Relaxed crystal structures

Gd2Be2GeO7 (P-421m), relaxed in r2SCAN:
{"group": "P-42_1m", "cell": {"a": 7.47, "c": 4.829}, "sites": [["Gd", "4e", 0.1589, 0.6589, 0.4959], ["Be", "4e", 0.3657, 0.8657, 0.0446], ["Ge", "2a", 0, 0, 0], ["O", "2c", 0, 0.5, 0.82], ["O", "4e", 0.3578, 0.8578, 0.7183], ["O", "8f", 0.0799, 0.1722, 0.7879]]}

BaGd2PtO5 (P4/mbm), relaxed in r2SCAN:
{"group": "P4/mbm", "cell": {"a": 6.626, "c": 5.906}, "sites": [["Ba", "2a", 0, 0, 0], ["Gd", "4h", 0.1743, 0.6743, 0.5], ["Pt", "2d", 0, 0.5, 0], ["O", "2b", 0, 0, 0.5], ["O", "8k", 0.3598, 0.8598, 0.2575]]}

BaGd2MgO5 (P4/mbm), relaxed in r2SCAN:
{"group": "P4/mbm", "cell": {"a": 6.579, "c": 5.863}, "sites": [["Ba", "2a", 0, 0, 0], ["Gd", "4h", 0.1745, 0.6745, 0.5], ["Mg", "2d", 0, 0.5, 0], ["O", "2b", 0, 0, 0.5], ["O", "8k", 0.3562, 0.8562, 0.2443]]}
